Relaxed crystal structures

MnTiSe2 (P-3m1), relaxed in r2SCAN:
{"group": "P-3m1", "cell": {"a": 3.821, "c": 6.15}, "sites": [["Mn", "1a", 0, 0, 0], ["Ti", "1b", 0, 0, 0.5], ["Se", "2d", "1/3", "2/3", 0.2503]]}

MnVSe2 (P4/mmm), relaxed in r2SCAN:
{"group": "P4/mmm", "cell": {"a": 3.802, "c": 5.367}, "sites": [["Mn", "1a", 0, 0, 0], ["V", "1d", 0.5, 0.5, 0.5], ["Se", "1c", 0.5, 0.5, 0], ["Se", "1b", 0, 0, 0.5]]}

Mn2VSe3 (R3m), relaxed in r2SCAN:
{"group": "R3m", "cell": {"a": 3.826, "c": 27.696}, "sites": [["Mn", "3a", 0, 0, 0], ["Mn", "3a", 0, 0, 0.887], ["V", "3a", 0, 0, 0.1067], ["Se", "3a", 0, 0, 0.7223], ["Se", "3a", 0, 0, 0.4961], ["Se", "3a", 0, 0, 0.2764]]}
